Relaxed point defects in GaAlSb2 (I-42d)

Each is one defect in a periodic cell, named by the atoms that it adds and removes. Nearby atoms may have rearranged, and its site needn't be the most stable one. Unless it was free, the lattice is the bulk crystal's, which may come from another functional.

One Sb vacancy (Al12Ga12Sb23, charge +3), relaxed in r2SCAN:
47
Lattice="3.0777 -9.2332 -6.1559 3.0777 9.2332 -6.1559 9.2332 -3.0777 6.1559" pbc="T T T"
Ga 6.19 -3.1 -9.291
Al 9.55 -0.319 -8.904
Ga 5.851 3.399 -8.915
Sb 4.58 -4.573 -7.731
Sb 7.635 -1.591 -7.659
Sb 4.577 1.512 -7.668
Al 6.486 -5.84 -6.473
Ga 3.111 -3.022 -6.169
Ga 9.251 -3.085 -6.137
Al 6.169 0.03 -6.133
Al 12.298 -0.028 -6.131
Ga 9.216 3.057 -6.106
Al 6.122 6.133 -6.129
Sb 13.836 -4.637 -4.585
Sb 4.607 -1.516 -4.624
Sb 10.733 -1.522 -4.604
Sb 7.709 1.532 -4.593
Sb 4.599 4.573 -4.626
Sb 7.733 -4.599 -4.536
Ga 9.295 -6.175 -3.085
Al 12.273 -3.062 -3.101
Al 6.141 -3.027 -3.086
Ga 3.062 0.025 -3.143
Ga 9.227 0.008 -3.063
Al 6.168 3.076 -3.083
Al 12.286 3.064 -3.106
Ga 9.207 6.122 -3.107
Sb 10.733 -10.744 -1.593
Sb 1.598 -1.562 -1.597
Sb 4.635 1.465 -1.565
Sb 7.731 -7.631 -1.503
Sb 4.671 -4.594 -1.498
Sb 10.778 -4.627 -1.541
Sb 7.698 -1.525 -1.539
Sb 10.77 1.527 -1.548
Sb 7.683 4.632 -1.534
Ga 12.005 5.833 -0.345
Al 9.222 -3.091 -0.025
Ga 6.207 0.014 -0.005
Ga 12.27 0.008 -0.002
Al 9.222 3.064 -0.03
Sb 10.791 -7.663 1.47
Sb 7.679 -4.617 1.524
Sb 10.768 -1.552 1.507
Sb 4.644 -1.543 1.473
Sb 7.702 1.531 1.538
Al 9.257 -0.021 3.034

One Sb vacancy (Al12Ga12Sb23, charge -3), relaxed in r2SCAN:
47
Lattice="3.0777 -9.2332 -6.1559 3.0777 9.2332 -6.1559 9.2332 -3.0777 6.1559" pbc="T T T"
Ga 6.258 0.002 -12.193
Ga 6.306 2.903 -9.195
Ga 6.219 -3.054 -9.108
Sb 7.853 -1.402 -7.837
Sb 4.688 -4.679 -7.632
Sb 4.646 1.506 -7.626
Ga 9.18 -3.02 -6.197
Al 6.232 -0.117 -6.173
Al 6.243 -6.261 -6.063
Ga 3.128 -3.154 -6.1
Ga 3.118 3.055 -6.102
Al 4.515 -7.591 -4.752
Sb 13.894 -4.676 -4.59
Sb 7.798 -4.646 -4.585
Sb 4.655 -1.586 -4.565
Sb 10.812 -1.557 -4.634
Sb 7.756 1.507 -4.633
Sb 4.637 4.627 -4.572
Al 12.349 -3.109 -3.063
Ga 9.27 -0.043 -3.083
Al 6.214 3.049 -3.083
Ga 9.209 -6.257 -2.963
Al 6.193 -3.168 -3.039
Ga 3.122 -0.051 -3.012
Sb 7.536 -7.872 -1.691
Sb 10.778 -10.843 -1.482
Sb 4.644 -4.689 -1.467
Sb 10.831 -4.689 -1.502
Sb 1.56 -1.591 -1.484
Sb 7.75 -1.586 -1.516
Sb 4.715 1.483 -1.517
Sb 10.797 1.496 -1.51
Sb 7.713 4.64 -1.521
Al 9.218 -9.17 -0.061
Ga 6.299 -6.231 -0.036
Al 9.286 -3.136 0.039
Al 9.233 3.051 0.03
Al 3.192 -3.064 0.066
Ga 6.16 -0.134 0.063
Sb 10.843 -7.796 1.599
Sb 7.69 -4.626 1.595
Sb 10.817 -1.571 1.601
Sb 7.69 1.49 1.573
Sb 4.464 -1.36 1.668
Ga 6.087 -2.987 3.023
Al 9.283 -6.192 3.087
Al 9.241 -0.04 3.145

One Sb vacancy (Al12Ga12Sb23, charge +1), relaxed in r2SCAN:
47
Lattice="3.0777 -9.2332 -6.1559 3.0777 9.2332 -6.1559 9.2332 -3.0777 6.1559" pbc="T T T"
Ga 6.221 -3.163 -9.097
Ga 5.874 3.378 -8.982
Sb 7.772 -1.343 -7.915
Sb 4.579 1.525 -7.68
Sb 4.743 -4.807 -7.461
Ga 9.182 -3.008 -6.287
Ga 3.176 -3.106 -6.171
Al 6.207 -0.012 -6.205
Al 12.231 -0.024 -6.209
Ga 9.245 3.04 -6.158
Al 6.162 6.164 -6.114
Al 6.127 -6.603 -5.687
Sb 7.709 -4.633 -4.659
Sb 10.715 -1.551 -4.654
Sb 4.65 -1.532 -4.628
Sb 7.686 1.539 -4.608
Sb 4.603 4.6 -4.605
Sb 13.851 -4.72 -4.516
Al 6.108 -8.763 -3.55
Ga 9.279 -6.092 -3.084
Al 6.21 -3.071 -3.115
Al 12.283 -3.063 -3.12
Ga 3.168 0.047 -3.088
Ga 9.236 0.002 -3.105
Al 6.134 3.069 -3.051
Al 12.269 3.092 -3.098
Ga 9.177 6.181 -3.104
Sb 10.761 -10.765 -1.56
Sb 7.679 -7.65 -1.629
Sb 1.614 -1.555 -1.598
Sb 7.766 -1.562 -1.553
Sb 10.757 1.532 -1.551
Sb 4.668 -4.585 -1.52
Sb 10.848 -4.647 -1.521
Sb 7.688 4.637 -1.545
Sb 4.638 1.512 -1.438
Ga 12.033 5.812 -0.259
Al 9.291 -3.101 0
Ga 6.247 -0.044 -0.029
Ga 12.279 0.019 0.012
Al 9.203 3.056 -0.006
Sb 10.732 -7.665 1.44
Sb 7.653 -4.586 1.513
Sb 4.616 -1.449 1.505
Sb 10.805 -1.546 1.566
Sb 7.709 1.517 1.586
Al 9.319 0.027 3.126

One Sb vacancy (Al12Ga12Sb23, charge -1), relaxed in r2SCAN:
47
Lattice="3.0777 -9.2332 -6.1559 3.0777 9.2332 -6.1559 9.2332 -3.0777 6.1559" pbc="T T T"
Ga 6.128 -3.005 -9.274
Al 8.879 0.388 -9.178
Ga 6.691 2.532 -9.183
Sb 4.574 -4.622 -7.756
Sb 7.671 -1.531 -7.688
Sb 4.639 1.516 -7.692
Ga 3.665 -8.626 -6.252
Al 5.69 -6.583 -6.239
Ga 3.119 3.099 -6.172
Ga 9.108 -3.177 -6.129
Al 6.107 -0.052 -6.124
Al 12.294 -0.039 -6.102
Sb 7.447 -4.858 -4.7
Sb 14.117 -4.339 -4.728
Sb 4.571 -1.648 -4.658
Sb 10.687 -1.613 -4.582
Sb 7.679 1.532 -4.6
Sb 4.613 4.662 -4.608
Ga 3.112 -0.059 -3.157
Ga 9.167 -6.174 -3.134
Al 6.115 -3.174 -3.089
Al 12.357 -3.121 -3.1
Ga 9.199 -0.009 -3.052
Al 6.139 3.099 -3.067
Sb 10.749 -4.672 -1.584
Sb 4.555 1.511 -1.571
Sb 10.798 -10.715 -1.54
Sb 7.684 -7.661 -1.482
Sb 4.604 -4.668 -1.481
Sb 7.645 -1.566 -1.548
Sb 1.576 -1.488 -1.549
Sb 10.787 1.54 -1.544
Sb 7.69 4.655 -1.523
Ga 12.223 -6.27 -0.023
Al 9.24 -3.091 -0.028
Al 3.1 -3.014 0.017
Ga 6.13 0.033 -0.03
Al 9.378 3.231 -0.002
Ga 6.187 -6.103 0.073
Sb 7.713 1.636 1.443
Sb 10.8 -1.542 1.504
Sb 7.716 -4.588 1.61
Sb 4.487 -1.312 1.603
Sb 10.971 -7.942 1.651
Al 9.187 0.042 2.977
Al 9.342 -6.222 3.085
Ga 6.106 -2.976 3.109

One Sb vacancy (Al12Ga12Sb23, charge +2, atomic moments summing to 0.3 μB), relaxed in r2SCAN:
47
Lattice="3.0777 -9.2332 -6.1559 3.0777 9.2332 -6.1559 9.2332 -3.0777 6.1559" pbc="T T T"
Ga 6.189 -3.103 -9.245
Al 9.355 -0.087 -9.122
Ga 5.998 3.282 -9.04
Sb 4.598 -4.601 -7.692
Sb 7.678 -1.553 -7.69
Sb 4.613 1.525 -7.686
Al 6.292 -6.035 -6.257
Ga 9.242 -3.081 -6.153
Ga 3.104 -3.033 -6.172
Al 6.173 0.011 -6.143
Al 12.291 -0.029 -6.147
Ga 9.237 3.064 -6.116
Al 6.139 6.138 -6.133
Sb 7.72 -4.607 -4.563
Sb 13.846 -4.642 -4.575
Sb 4.613 -1.527 -4.618
Sb 10.738 -1.528 -4.606
Sb 7.704 1.54 -4.597
Sb 4.6 4.589 -4.619
Ga 9.27 -6.165 -3.083
Al 12.288 -3.059 -3.091
Al 6.159 -3.043 -3.079
Ga 3.085 0.025 -3.125
Ga 9.227 0.009 -3.07
Al 6.154 3.08 -3.071
Ga 9.201 6.134 -3.106
Sb 10.744 -10.748 -1.592
Sb 1.598 -1.558 -1.591
Sb 7.719 -7.649 -1.52
Sb 4.674 -4.6 -1.501
Sb 10.779 -4.626 -1.544
Sb 7.705 -1.522 -1.535
Sb 4.616 1.494 -1.534
Sb 10.776 1.528 -1.549
Sb 7.687 4.632 -1.533
Ga 12.045 5.872 -0.296
Al 9.233 -3.086 -0.017
Ga 6.19 0.006 -0.01
Ga 12.296 0.01 -0.013
Al 9.227 3.065 -0.023
Sb 10.807 -7.692 1.47
Sb 7.691 -4.615 1.536
Sb 4.625 -1.516 1.495
Sb 10.787 -1.547 1.513
Sb 7.692 1.534 1.538
Al 9.264 -0.003 3.038
Al 9.232 -6.18 3.052

One Sb vacancy (Al12Ga12Sb23, charge -2, atomic moments summing to 0.5 μB), loosely relaxed in r2SCAN:
47
Lattice="3.0777 -9.2332 -6.1559 3.0777 9.2332 -6.1559 9.2332 -3.0777 6.1559" pbc="T T T"
Ga 6.244 0.002 -12.177
Ga 6.251 2.927 -9.173
Ga 6.226 -3.042 -9.122
Sb 7.859 -1.395 -7.814
Sb 4.706 -4.657 -7.635
Sb 4.626 1.501 -7.62
Ga 9.201 -3.019 -6.192
Al 6.209 -0.117 -6.164
Ga 9.286 2.978 -6.19
Al 6.242 -6.239 -6.075
Ga 3.123 -3.162 -6.111
Ga 3.104 3.053 -6.101
Al 4.501 -7.536 -4.749
Sb 13.894 -4.664 -4.578
Sb 7.784 -4.624 -4.602
Sb 4.639 -1.601 -4.574
Sb 10.801 -1.569 -4.605
Sb 7.732 1.483 -4.61
Sb 4.633 4.613 -4.56
Al 12.331 -3.126 -3.051
Ga 9.27 -0.041 -3.062
Al 12.364 3.032 -3.06
Al 6.215 3.055 -3.067
Ga 9.232 -6.24 -3.04
Al 6.186 -3.157 -3.044
Ga 3.129 -0.038 -3.026
Sb 7.598 -7.847 -1.693
Sb 10.82 -10.838 -1.497
Sb 4.625 -4.662 -1.47
Sb 10.806 -4.708 -1.494
Sb 1.56 -1.56 -1.494
Sb 7.748 -1.595 -1.514
Sb 4.705 1.489 -1.518
Sb 10.802 1.5 -1.505
Sb 7.723 4.629 -1.508
Al 9.219 -9.241 -0.052
Al 9.277 -3.143 0.037
Ga 6.185 -0.102 0.041
Al 9.254 3.057 0.029
Al 3.138 -3.05 0.084
Sb 10.82 -7.8 1.566
Sb 7.688 -4.671 1.556
Sb 10.815 -1.577 1.594
Sb 7.726 1.49 1.562
Sb 4.565 -1.398 1.666
Ga 6.143 -3.036 3.068
Al 9.274 -0.024 3.136

One Ga vacancy (Al12Ga11Sb24, charge -3), relaxed in r2SCAN:
47
Lattice="3.0777 -9.2332 -6.1559 3.0777 9.2332 -6.1559 9.2332 -3.0777 6.1559" pbc="T T T"
Ga 6.039 -3.045 -9.291
Sb 7.696 -1.556 -7.758
Sb 4.622 -4.658 -7.689
Sb 4.616 1.55 -7.729
Ga 3.081 -3.125 -6.157
Ga 9.24 -3.057 -6.182
Al 6.165 -0.011 -6.199
Al 6.092 -6.234 -6.07
Ga 3.079 3.066 -6.15
Sb 4.427 -7.865 -4.79
Sb 14.021 -4.468 -4.768
Sb 7.711 -4.618 -4.636
Sb 4.612 -1.54 -4.63
Sb 10.801 -1.538 -4.627
Sb 7.708 1.538 -4.618
Sb 4.601 4.642 -4.618
Al 6.094 -9.144 -3.173
Ga 3.18 -6.217 -3.154
Ga 9.233 -6.161 -3.077
Al 12.371 -3.168 -3.147
Al 6.161 -3.088 -3.08
Ga 9.269 0.001 -3.08
Al 6.146 3.089 -3.071
Ga 3.021 -0.105 -3.022
Sb 7.68 -7.695 -1.54
Sb 4.617 -4.636 -1.527
Sb 10.78 -4.626 -1.53
Sb 7.7 -1.521 -1.527
Sb 4.586 1.526 -1.547
Sb 10.783 1.561 -1.524
Sb 7.723 4.636 -1.544
Sb 10.912 -10.937 -1.368
Sb 1.401 -1.388 -1.378
Al 9.297 -9.276 -0.097
Al 3.025 -3.033 -0.096
Ga 6.189 -6.131 0.013
Al 9.236 -3.088 0.031
Ga 6.123 0.007 0.013
Al 9.286 3.145 0.083
Sb 4.585 -1.553 1.534
Sb 7.695 1.537 1.536
Sb 10.774 -7.731 1.552
Sb 7.689 -4.609 1.61
Sb 10.781 -1.543 1.586
Al 9.346 -6.111 3.139
Ga 6.202 -2.953 3.136
Al 9.133 -0.064 3.152

One Ga vacancy (Al12Ga11Sb24, charge -2, atomic moments summing to 0.5 μB), relaxed in r2SCAN:
47
Lattice="3.0777 -9.2332 -6.1559 3.0777 9.2332 -6.1559 9.2332 -3.0777 6.1559" pbc="T T T"
Ga 6.032 -3.03 -9.273
Sb 4.63 -4.647 -7.67
Sb 7.689 -1.55 -7.746
Sb 4.616 1.543 -7.735
Ga 9.23 -3.059 -6.182
Al 6.157 -0.008 -6.192
Ga 3.093 3.075 -6.171
Al 6.096 -6.224 -6.054
Sb 4.436 -7.866 -4.787
Sb 14.031 -4.472 -4.777
Sb 7.712 -4.618 -4.623
Sb 10.792 -1.556 -4.617
Sb 4.606 -1.545 -4.623
Sb 7.701 1.532 -4.615
Sb 4.576 4.639 -4.595
Al 6.093 -9.138 -3.146
Ga 3.18 -6.225 -3.135
Ga 9.237 -6.162 -3.07
Al 12.378 -3.175 -3.149
Al 6.158 -3.087 -3.073
Ga 3.059 -0.027 -3.054
Ga 9.262 -0.002 -3.083
Al 6.152 3.092 -3.071
Sb 7.704 -7.71 -1.529
Sb 4.59 -4.618 -1.525
Sb 10.785 -4.627 -1.534
Sb 7.699 -1.521 -1.529
Sb 1.441 -1.424 -1.488
Sb 4.598 1.544 -1.526
Sb 10.759 1.551 -1.516
Sb 7.718 4.629 -1.532
Sb 10.92 -10.939 -1.446
Al 9.311 -9.301 -0.036
Ga 6.17 -6.152 0.009
Ga 12.306 -6.191 -0.001
Al 9.24 -3.087 0.014
Al 3.018 -3.026 -0.007
Ga 6.136 0.006 0.011
Al 9.282 3.145 0.095
Sb 7.689 1.536 1.542
Sb 10.797 -7.729 1.568
Sb 7.671 -4.612 1.568
Sb 4.597 -1.523 1.557
Sb 10.79 -1.528 1.552
Al 9.263 -6.139 3.105
Ga 6.184 -3.004 3.114
Al 9.185 -0.039 3.124

One Al vacancy (Al11Ga12Sb24, charge -3), relaxed in r2SCAN:
47
Lattice="3.0777 -9.2332 -6.1559 3.0777 9.2332 -6.1559 9.2332 -3.0777 6.1559" pbc="T T T"
Ga 6.159 -0.006 -12.277
Ga 6.284 -3.031 -9.181
Al 9.174 -0.09 -9.177
Ga 6.049 3.016 -9.167
Sb 4.626 -4.569 -7.688
Sb 7.544 -1.399 -7.53
Sb 4.78 1.383 -7.517
Ga 9.194 -3.01 -6.256
Ga 3.139 3.014 -6.259
Al 6.157 -6.158 -6.159
Al 6.157 6.114 -6.166
Ga 3.145 -3.005 -6.066
Al 12.284 0.007 -6.147
Ga 9.144 3.012 -6.078
Sb 4.774 -1.363 -4.778
Sb 7.52 1.349 -4.804
Sb 4.606 -7.688 -4.577
Sb 7.708 -4.581 -4.63
Sb 13.868 -4.617 -4.553
Sb 10.736 -1.548 -4.606
Sb 4.597 4.573 -4.621
Ga 9.167 0.099 -3.166
Al 6.242 3.008 -3.166
Ga 9.213 -6.134 -3.065
Al 6.062 -3.032 -3.146
Ga 3.137 -0.091 -3.147
Al 12.305 3.072 -3.077
Ga 9.236 6.144 -3.085
Al 12.367 -2.975 -3.018
Sb 4.621 -4.657 -1.56
Sb 7.696 -1.532 -1.59
Sb 4.612 1.532 -1.577
Sb 10.775 -10.779 -1.529
Sb 7.656 -7.682 -1.539
Sb 10.804 -4.62 -1.54
Sb 1.541 -1.524 -1.531
Sb 10.761 1.517 -1.537
Sb 7.688 4.609 -1.543
Al 9.24 -3.064 -0.02
Ga 6.155 -0.007 -0.041
Al 9.258 3.096 0.008
Sb 10.79 -7.69 1.533
Sb 7.682 -4.622 1.517
Sb 4.623 -1.538 1.532
Sb 10.812 -1.537 1.537
Sb 7.675 1.544 1.541
Al 9.259 0.005 3.078

One Al vacancy (Al11Ga12Sb24, charge -2, atomic moments summing to 0.5 μB), relaxed in r2SCAN:
47
Lattice="3.0777 -9.2332 -6.1559 3.0777 9.2332 -6.1559 9.2332 -3.0777 6.1559" pbc="T T T"
Ga 6.165 -0.006 -12.294
Ga 6.19 -3.055 -9.207
Al 9.21 -0.01 -9.214
Ga 6.082 3.045 -9.19
Sb 4.603 -4.578 -7.677
Sb 7.607 -1.455 -7.64
Sb 4.781 1.392 -7.587
Al 6.167 -6.152 -6.175
Ga 9.196 -3.022 -6.16
Al 12.293 0.006 -6.152
Ga 3.149 3.004 -6.207
Al 6.154 6.121 -6.164
Ga 3.141 -3.004 -6.052
Ga 9.149 3.02 -6.065
Sb 4.785 -1.368 -4.788
Sb 7.529 1.341 -4.812
Sb 4.602 -7.67 -4.605
Sb 7.687 -4.592 -4.603
Sb 13.848 -4.611 -4.59
Sb 10.743 -1.519 -4.584
Sb 4.611 4.582 -4.603
Al 6.236 2.996 -3.153
Ga 9.23 -6.135 -3.063
Al 6.051 -3.023 -3.13
Ga 3.145 -0.093 -3.148
Ga 9.161 0.104 -3.138
Al 12.307 3.074 -3.073
Ga 9.239 6.148 -3.077
Al 12.346 -3.015 -3.033
Sb 7.687 -1.528 -1.579
Sb 4.614 1.522 -1.577
Sb 10.778 -10.779 -1.529
Sb 7.671 -7.66 -1.523
Sb 4.626 -4.655 -1.543
Sb 10.801 -4.627 -1.527
Sb 1.549 -1.526 -1.536
Sb 10.776 1.506 -1.531
Sb 7.666 4.625 -1.549
Al 9.233 -3.066 -0.021
Ga 6.149 -0.007 -0.031
Al 9.242 3.081 0.003
Sb 10.783 -7.689 1.536
Sb 7.681 -4.619 1.528
Sb 10.811 -1.553 1.542
Sb 4.622 -1.545 1.54
Sb 7.671 1.538 1.541
Al 9.257 0.001 3.072

One interstitial Sb atom (Al12Ga12Sb25, charge +1), loosely relaxed in r2SCAN:
49
Lattice="3.0777 -9.2332 -6.1559 3.0777 9.2332 -6.1559 9.2332 -3.0777 6.1559" pbc="T T T"
Al 9.253 0.021 -9.158
Ga 6.286 -3.299 -9.062
Sb 7.711 -1.551 -7.68
Sb 4.714 1.581 -7.703
Sb 4.651 -4.658 -7.551
Ga 9.299 -3.026 -6.167
Ga 3.128 3.041 -6.168
Al 6.322 -6.092 -6.122
Ga 3.117 -2.999 -6.142
Al 6.211 0.025 -6.14
Al 6.177 6.15 -6.029
Sb 14.602 -1.782 -5.429
Sb 10.865 -1.532 -4.667
Sb 7.795 -4.507 -4.591
Sb 4.637 -1.479 -4.588
Sb 7.802 1.521 -4.606
Sb 4.661 4.517 -4.579
Sb 4.832 -7.367 -4.378
Sb 13.736 -5.145 -4.394
Al 12.505 -3.058 -3.197
Ga 9.287 -6.073 -3.066
Al 6.207 -3.004 -3.064
Ga 9.325 -0.04 -3.102
Ga 3.131 0.099 -3.071
Al 6.26 3.03 -3.059
Ga 3.147 -5.913 -2.9
Sb 10.61 -10.398 -1.835
Sb 10.881 -4.555 -1.58
Sb 1.722 -1.689 -1.649
Sb 10.826 1.484 -1.553
Sb 7.646 -7.515 -1.543
Sb 7.765 -1.508 -1.523
Sb 4.687 1.53 -1.494
Sb 7.746 4.651 -1.531
Sb 4.705 -4.459 -1.402
Al 9.16 2.936 -0.089
Al 9.175 -9.047 -0.049
Al 9.296 -3.082 -0.02
Ga 6.157 -0.072 0.014
Ga 6.166 -6.07 0.051
Ga 12.277 5.155 0.056
Sb 10.827 -7.632 1.526
Sb 10.811 -1.519 1.533
Sb 7.608 1.542 1.505
Sb 7.744 -4.576 1.562
Sb 4.616 -1.505 1.603
Al 9.238 -6.184 3.048
Al 9.354 0.172 2.966
Ga 6.176 -3.077 3.068

One interstitial Sb atom (Al12Ga12Sb25, charge -1), relaxed in r2SCAN:
49
Lattice="3.0777 -9.2332 -6.1559 3.0777 9.2332 -6.1559 9.2332 -3.0777 6.1559" pbc="T T T"
Ga 6.143 -3.053 -9.282
Sb 4.619 -4.613 -7.767
Sb 4.646 1.549 -7.793
Sb 7.681 -1.536 -7.736
Ga 3.314 3.354 -6.432
Al 6.142 -6.129 -6.2
Ga 9.205 -3.064 -6.185
Al 6.116 -0.018 -6.201
Al 12.203 0.037 -6.151
Ga 9.108 3.062 -6.181
Al 6.246 6.101 -6.054
Sb 4.59 -7.659 -4.666
Sb 13.854 -4.59 -4.651
Sb 4.566 -1.602 -4.715
Sb 7.639 -4.564 -4.648
Sb 10.696 -1.518 -4.618
Sb 7.629 1.512 -4.648
Sb 4.663 4.627 -4.565
Ga 3.052 -6.116 -3.166
Al 6.133 -9.191 -3.111
Ga 9.131 -6.083 -3.118
Al 6.078 -3.053 -3.146
Al 12.271 -3.068 -3.125
Ga 9.214 0.062 -3.091
Al 6.179 3.061 -3.055
Ga 3.327 -0.172 -2.897
Sb 10.845 1.77 -1.789
Sb 4.567 -4.621 -1.59
Sb 10.717 -4.59 -1.577
Sb 7.605 -1.494 -1.632
Sb 10.704 -10.711 -1.496
Sb 7.628 -7.633 -1.547
Sb 4.688 1.553 -1.474
Sb 7.703 4.639 -1.527
Sb 1.602 -1.628 -1.385
Ga 12.243 -6.182 -0.111
Al 9.222 -2.971 -0.087
Al 9.26 3.054 -0.024
Ga 6.229 0.042 0.051
Sb 10.235 -0.459 0.501
Sb 7.563 -4.541 1.372
Sb 10.728 -7.645 1.487
Sb 4.651 -1.487 1.556
Sb 7.671 1.621 1.633
Sb 10.26 -2.547 2.435
Al 9.303 -5.862 2.885
Al 9.257 -0.05 3.045
Ga 6.155 -3.049 3.091
Ga 9.221 -3.048 6.117

One interstitial Sb atom (Al12Ga12Sb25, charge -3), relaxed in r2SCAN:
49
Lattice="3.0777 -9.2332 -6.1559 3.0777 9.2332 -6.1559 9.2332 -3.0777 6.1559" pbc="T T T"
Ga 6.201 3.051 -9.179
Al 9.318 -0.092 -9.128
Ga 6.475 -3.411 -8.981
Sb 4.637 1.429 -7.74
Sb 7.799 -1.63 -7.588
Sb 4.708 -4.863 -7.504
Al 6.152 -0.084 -6.166
Al 6.181 6.101 -6.15
Ga 9.337 -3.156 -6.082
Al 12.372 -0.084 -6.104
Ga 9.246 3.019 -6.137
Al 6.237 -6.356 -6.004
Sb 13.391 -3.663 -5.647
Sb 4.628 4.461 -4.72
Sb 7.735 -4.682 -4.588
Sb 4.608 -1.626 -4.646
Sb 7.668 1.468 -4.629
Sb 4.686 -7.787 -4.455
Sb 10.776 -1.573 -4.498
Sb 13.436 -5.73 -3.681
Ga 3.052 -0.108 -3.151
Ga 9.255 -6.223 -3.053
Al 12.386 -3.25 -3.121
Al 6.149 -3.138 -3.109
Ga 9.151 -0.055 -3.079
Al 6.096 2.978 -3.14
Al 12.302 3.017 -3.086
Ga 9.24 6.143 -3.033
Sb 10.831 -10.545 -1.757
Sb 1.58 -1.61 -1.563
Sb 4.555 1.444 -1.586
Sb 10.745 1.464 -1.553
Sb 7.608 4.535 -1.631
Sb 4.676 -4.633 -1.493
Sb 10.732 -4.637 -1.485
Sb 7.638 -1.59 -1.515
Sb 7.774 -7.747 -1.45
Ga 0.283 0.308 -0.31
Ga 12.266 -0.132 -0.071
Al 9.255 3.106 -0.059
Ga 12.312 -6.249 -0.048
Al 9.157 -3.145 0.021
Ga 6.051 -0.082 -0.032
Sb 7.593 1.54 1.379
Sb 10.745 -1.599 1.527
Sb 10.812 -7.734 1.579
Sb 7.663 -4.654 1.593
Sb 4.618 -1.611 1.573
Al 9.321 0.199 2.89

One interstitial Sb atom (Al12Ga12Sb25, charge +2, atomic moments summing to 0.5 μB), relaxed in r2SCAN:
49
Lattice="3.0777 -9.2332 -6.1559 3.0777 9.2332 -6.1559 9.2332 -3.0777 6.1559" pbc="T T T"
Ga 6.172 -3.04 -9.36
Ga 6.092 2.932 -9.007
Sb 4.602 -4.595 -7.911
Sb 7.683 -1.567 -7.755
Sb 4.505 1.42 -7.584
Al 6.191 -6.185 -6.349
Ga 9.255 -3.039 -6.231
Al 12.317 -0.055 -6.195
Al 6.207 -0.05 -6.167
Ga 9.282 3.008 -6.052
Al 6.153 6.175 -6.082
Sb 7.719 -4.583 -4.654
Sb 13.854 -4.583 -4.67
Sb 4.627 -7.739 -4.617
Sb 4.569 -4.63 -4.626
Sb 4.574 -1.532 -4.635
Sb 10.745 -1.536 -4.627
Sb 7.702 1.493 -4.589
Sb 4.602 4.591 -4.634
Al 6.213 -9.254 -3.05
Ga 9.172 -6.215 -3.102
Al 12.281 -3.104 -3.131
Ga 3.024 -0.003 -3.076
Ga 9.253 -0.004 -3.075
Al 6.168 3.079 -3.109
Ga 9.241 6.127 -3.079
Al 12.337 3.099 -3.015
Al 6.185 -3.054 -2.93
Sb 10.772 -10.79 -1.577
Sb 10.631 -4.578 -1.639
Sb 4.669 1.461 -1.613
Sb 7.69 4.617 -1.556
Sb 7.696 -7.693 -1.501
Sb 1.573 -1.525 -1.495
Sb 7.734 -1.482 -1.487
Sb 10.777 1.521 -1.54
Sb 4.636 -4.671 -1.348
Ga 12.225 -6.096 -0.235
Al 9.201 -3.088 0.022
Ga 6.15 0.002 0.006
Ga 12.273 0.007 0.016
Al 9.235 3.086 -0.03
Sb 10.769 -1.555 1.526
Sb 7.655 1.566 1.5
Sb 10.756 -7.745 1.577
Sb 7.708 -4.643 1.582
Sb 4.667 -1.539 1.561
Al 9.165 -0.03 2.982
Ga 9.212 -3.06 6.103

One interstitial Sb atom (Al12Ga12Sb25, charge -2, atomic moments summing to 0.4 μB), loosely relaxed in r2SCAN:
49
Lattice="3.0777 -9.2332 -6.1559 3.0777 9.2332 -6.1559 9.2332 -3.0777 6.1559" pbc="T T T"
Al 9.252 -0.106 -9.2
Ga 6.559 -3.857 -8.573
Sb 4.709 1.407 -7.777
Sb 7.8 -1.648 -7.633
Sb 4.189 -5.027 -7.247
Al 6.328 -6.092 -6.194
Al 6.25 -0.066 -6.195
Ga 9.252 3.018 -6.173
Al 6.147 6.082 -6.193
Ga 9.419 -3.045 -6.088
Al 12.396 -0.078 -6.147
Sb 13.503 -3.867 -5.485
Sb 4.624 -1.543 -4.662
Sb 4.606 4.484 -4.735
Sb 4.802 -7.68 -4.598
Sb 7.787 -4.561 -4.605
Sb 7.731 1.488 -4.626
Sb 10.907 -1.585 -4.465
Sb 13.568 -5.985 -3.484
Ga 3.042 -0.019 -3.182
Al 6.139 3.034 -3.2
Ga 3.13 -6.219 -3.129
Al 12.483 -3.372 -3.075
Al 6.145 -3.098 -3.108
Ga 9.238 -0.048 -3.121
Ga 9.197 -6.184 -3.041
Al 12.235 3.037 -3.034
Ga 9.207 6.106 -3.034
Sb 10.854 -10.645 -1.766
Sb 4.571 1.505 -1.651
Sb 4.638 -4.683 -1.566
Sb 1.588 -1.571 -1.615
Sb 7.629 -1.518 -1.552
Sb 7.627 4.531 -1.591
Sb 7.721 -7.774 -1.511
Sb 10.689 -4.604 -1.506
Sb 10.736 1.458 -1.508
Ga 0.284 0.266 -0.247
Ga 12.348 -0.133 -0.126
Ga 6 -0.047 -0.058
Al 9.121 -3.073 0.005
Al 9.251 3.071 -0.001
Ga 12.178 -6.111 0.092
Sb 7.501 1.572 1.379
Sb 4.587 -1.629 1.526
Sb 10.746 -1.525 1.468
Sb 10.742 -7.715 1.628
Sb 7.643 -4.659 1.554
Al 9.265 0.262 2.816
